Relaxed crystal structures

Cs3Ca2Cl7 (I4/mmm), relaxed in r2SCAN:
{"group": "I4/mmm", "cell": {"a": 5.394, "c": 28.012}, "sites": [["Cl", "2a", 0, 0, 0], ["Cl", "4e", 0, 0, 0.1939], ["Cl", "8g", 0, 0.5, 0.0949], ["Ca", "4e", 0, 0, 0.0975], ["Cs", "2b", 0, 0, 0.5], ["Cs", "4e", 0, 0, 0.317]]}

Cs3Sr2Cl7 (I4/mmm), relaxed in r2SCAN:
{"group": "I4/mmm", "cell": {"a": 5.65, "c": 28.615}, "sites": [["Cl", "2a", 0, 0, 0], ["Cl", "4e", 0, 0, 0.1989], ["Cl", "8g", 0, 0.5, 0.0963], ["Sr", "4e", 0, 0, 0.0999], ["Cs", "2b", 0, 0, 0.5], ["Cs", "4e", 0, 0, 0.3176]]}

Cs3Ca2Br4Cl3 (I4/mmm), relaxed in r2SCAN:
{"group": "I4/mmm", "cell": {"a": 5.706, "c": 27.884}, "sites": [["Cl", "2a", 0, 0, 0], ["Cl", "4e", 0, 0, 0.1937], ["Br", "8g", 0, 0.5, 0.0947], ["Ca", "4e", 0, 0, 0.0976], ["Cs", "2b", 0, 0, 0.5], ["Cs", "4e", 0, 0, 0.3162]]}

Ba3Al2O5Cl2 (I4/mmm), relaxed in r2SCAN:
{"group": "I4/mmm", "cell": {"a": 3.92, "c": 25.803}, "sites": [["O", "2a", 0, 0, 0], ["Cl", "4e", 0, 0, 0.2045], ["O", "8g", 0, 0.5, 0.082], ["Al", "4e", 0, 0, 0.0696], ["Ba", "2b", 0, 0, 0.5], ["Ba", "4e", 0, 0, 0.3469]]}

Na2Li5O2Cl3 (I4/mmm), relaxed in r2SCAN:
{"group": "I4/mmm", "cell": {"a": 3.868, "c": 22.358}, "sites": [["Li", "2a", 0, 0, 0], ["Na", "4e", 0, 0, 0.1888], ["Li", "8g", 0, 0.5, 0.0857], ["O", "4e", 0, 0, 0.0856], ["Cl", "2b", 0, 0, 0.5], ["Cl", "4e", 0, 0, 0.3153]]}
